Relaxed surfaces of Cs2IrOCl5 (I4mm)

Miller indices refer to the conventional cell with roughly a = 7.2 Å, c = 9.9 Å. A slab's termination, or an adsorbate's site, needn't be the most stable one. Unless it was free, the lattice is the bulk crystal's, which may come from another functional.

A (101) slab (20 Cl, 8 Cs, 4 Ir and 4 O atoms), relaxed in r2SCAN with the first 16 atoms held:
36
Lattice="7.2453 0 0 0 12.5516 0 0 0 25.2545" pbc="T T F"
Cl 1.955 1.196 11.024
Cl 5.29 1.196 11.024
Cl 3.623 4.06 11.006
Cl 1.668 7.472 11.024
Cl 5.578 7.472 11.024
Cl 0 10.336 11.006
Cs 0 4.261 11.148
Cs 3.623 10.537 11.148
Cs 3.623 2.17 14.106
Cs 0 8.446 14.106
Cl 1.668 5.215 14.216
Cl 5.578 5.215 14.216
Cl 1.955 11.491 14.216
Cl 5.29 11.491 14.216
O 0 2.743 14.511
O 3.623 9.019 14.511
Cs 0 0.066 8.328
Cl 1.955 3.108 8.286
Cl 5.291 3.108 8.286
Cs 3.623 6.342 8.328
Cl 1.668 9.384 8.286
Cl 5.577 9.384 8.286
O 3.623 0.623 8.622
O 0 6.899 8.622
Ir 3.623 2.1 9.615
Ir 0 8.376 9.615
Ir 0 4.193 15.552
Ir 3.623 10.469 15.552
Cs 0 0.103 16.945
Cl 1.668 3.288 16.939
Cl 5.577 3.288 16.939
Cl 0 6.153 16.914
Cs 3.623 6.379 16.945
Cl 1.955 9.564 16.939
Cl 5.291 9.564 16.939
Cl 3.623 12.429 16.914

A (100) slab (20 Cl, 8 Cs, 4 Ir and 4 O atoms), relaxed in r2SCAN:
36
Lattice="7.2453 0 0 0 10.2493 0 0 0 30.5833" pbc="T T F"
Cl 1.971 5.141 8.312
Cl 5.274 5.141 8.312
Cl 3.623 7.525 9.917
Cs 0 2.808 9.971
Ir 3.623 5.128 9.968
Cs 0 7.631 9.956
O 3.623 3.351 10.094
Cl 1.94 5.246 11.649
Cl 5.305 5.246 11.649
Cl 1.666 0.112 11.733
Cl 5.579 0.112 11.733
Ir 0 0.016 13.405
O 0 8.484 13.365
Cl 0 2.41 13.466
Cs 3.623 2.665 13.47
Cs 3.623 7.784 13.486
Cl 1.657 0.057 15.079
Cl 5.588 0.057 15.079
Cl 1.965 5.183 15.504
Cl 5.28 5.183 15.504
Cs 0 2.659 17.097
Cl 3.623 7.535 17.117
Cs 0 7.79 17.114
O 3.623 3.36 17.218
Ir 3.623 5.141 17.178
Cl 1.683 0.121 18.934
Cl 5.562 0.121 18.934
Cl 1.957 5.237 18.851
Cl 5.289 5.237 18.851
O 0 8.476 20.49
Ir 0 0.004 20.615
Cs 3.623 2.507 20.626
Cs 3.623 7.934 20.613
Cl 0 2.401 20.666
Cl 1.652 0.018 22.271
Cl 5.594 0.018 22.271

A (213) slab (50 Cl, 20 Cs, 10 Ir and 10 O atoms), relaxed in r2SCAN with the first 34 atoms held:
90
Lattice="14.4927 0 0 3.6221 15.7909 0 0 0 29.0308" pbc="T T F"
Cl 7.305 10.593 12.706
Cl 14.551 10.593 12.706
Cs 3.691 10.789 12.761
Cs 10.937 10.789 12.761
Cl 5.35 2.862 12.892
Cl 12.597 2.862 12.892
O 2.376 2.779 13.243
O 9.622 2.779 13.243
Cl 5.637 7.915 13.788
Cl 8.952 7.92 13.767
Cl 12.884 7.915 13.788
Cl 16.198 7.92 13.767
Cs 3.691 15.775 13.936
Cs 10.937 15.775 13.936
Cl 3.683 0.184 13.974
Cl 10.929 0.184 13.974
Ir 3.636 2.49 14.47
Ir 10.882 2.49 14.47
Cl 3.683 4.775 15.057
Cl 10.929 4.775 15.057
Cs 7.315 4.971 15.112
Cs 14.561 4.971 15.112
Cl 5.35 12.835 15.243
Cl 12.597 12.835 15.243
O 9.622 12.752 15.594
O 16.868 12.752 15.594
Cl 2.015 2.097 16.139
Cl 5.329 2.102 16.118
Cl 9.262 2.097 16.139
Cl 12.576 2.102 16.118
Cs 7.315 9.957 16.287
Cs 14.561 9.957 16.287
Cl 3.683 10.157 16.325
Cl 10.929 10.157 16.325
Cl 5.322 14.472 8.207
Cl 12.568 14.472 8.207
O 9.551 14.384 8.666
O 16.798 14.385 8.666
Cs 7.335 11.678 9.335
Cs 14.581 11.678 9.335
Cl 3.692 11.799 9.295
Cl 10.939 11.799 9.295
Ir 3.646 14.104 9.798
Ir 10.892 14.104 9.798
Cs 3.743 0.589 10.444
Cl 7.339 0.601 10.389
Cs 10.989 0.589 10.444
Cl 14.586 0.601 10.389
Cl 8.961 8.685 10.524
Cl 16.207 8.685 10.524
O 5.974 8.613 10.912
O 13.22 8.613 10.912
Cl 5.366 13.707 11.439
Cl 12.613 13.707 11.439
Cl 9.305 13.693 11.524
Cl 16.551 13.693 11.524
Cl 7.302 6.002 11.605
Cl 14.549 6.002 11.605
Cs 3.697 5.935 11.721
Cs 10.943 5.935 11.721
Ir 7.255 8.308 12.11
Ir 14.501 8.308 12.11
Ir 3.632 12.467 16.831
Ir 10.878 12.467 16.831
Cl 3.68 14.754 17.4
Cs 7.345 14.793 17.352
Cl 10.926 14.754 17.4
Cs 14.592 14.793 17.352
Cl 1.725 7.05 17.497
Cl 8.971 7.05 17.497
O 6.005 6.931 17.872
O 13.251 6.931 17.872
Cl 5.326 12.078 18.461
Cl 9.265 12.065 18.489
Cl 12.572 12.078 18.461
Cl 16.511 12.065 18.489
Cs 3.736 4.387 18.607
Cl 7.323 4.352 18.62
Cs 10.982 4.387 18.607
Cl 14.569 4.352 18.62
Ir 7.262 6.665 19.117
Ir 14.508 6.665 19.117
Cl 7.294 8.953 19.678
Cl 14.54 8.953 19.678
Cs 3.705 9.067 19.739
Cs 10.951 9.067 19.739
Cl 1.724 6.306 20.722
Cl 8.971 6.306 20.722
Cl 5.665 6.285 20.781
Cl 12.911 6.285 20.781

A (112) slab (30 Cl, 12 Cs, 6 Ir and 6 O atoms), relaxed in r2SCAN with the first 18 atoms held:
54
Lattice="10.2464 0 0 0 14.4927 0 0 0 26.9621" pbc="T T F"
Cl 5.123 5.35 11.813
Cl 5.123 12.597 11.813
O 5.123 2.376 12.174
O 5.123 9.622 12.174
Ir 5.123 3.636 13.434
Ir 5.123 10.882 13.434
Cs 2.562 0.069 13.49
Cs 7.685 0.069 13.49
Cl 2.765 3.683 13.481
Cl 7.482 3.683 13.481
Cs 2.562 7.315 13.49
Cs 7.685 7.315 13.49
Cl 2.765 10.929 13.481
Cl 7.482 10.929 13.481
Cl 5.123 2.015 15.149
Cl 5.123 5.329 15.127
Cl 5.123 9.262 15.149
Cl 5.123 12.576 15.127
Cl 0 1.683 8.194
Cl 0 8.929 8.194
O 0 5.913 8.675
O 0 13.159 8.675
Ir 0 0.014 9.834
Ir 0 7.26 9.834
Cl 2.361 0.074 9.879
Cl 7.886 0.074 9.879
Cl 2.361 7.32 9.879
Cl 7.886 7.32 9.879
Cs 2.385 3.732 9.952
Cs 7.861 3.732 9.952
Cs 2.385 10.978 9.952
Cs 7.861 10.978 9.952
Cl 0 1.739 11.515
Cl 0 8.985 11.515
Cl 0 5.684 11.619
Cl 0 12.93 11.619
Cl 0 1.71 15.337
Cl 0 8.956 15.337
O 0 5.988 15.747
O 0 13.234 15.747
Ir 0 0.009 17.01
Cl 2.361 0.057 17.043
Cl 7.885 0.057 17.043
Cs 2.379 3.724 17.033
Cs 7.868 3.724 17.033
Ir 0 7.255 17.01
Cl 2.361 7.304 17.042
Cl 7.885 7.304 17.042
Cs 2.379 10.971 17.033
Cs 7.868 10.971 17.033
Cl 0 1.724 18.647
Cl 0 8.97 18.647
Cl 0 5.667 18.725
Cl 0 12.914 18.725
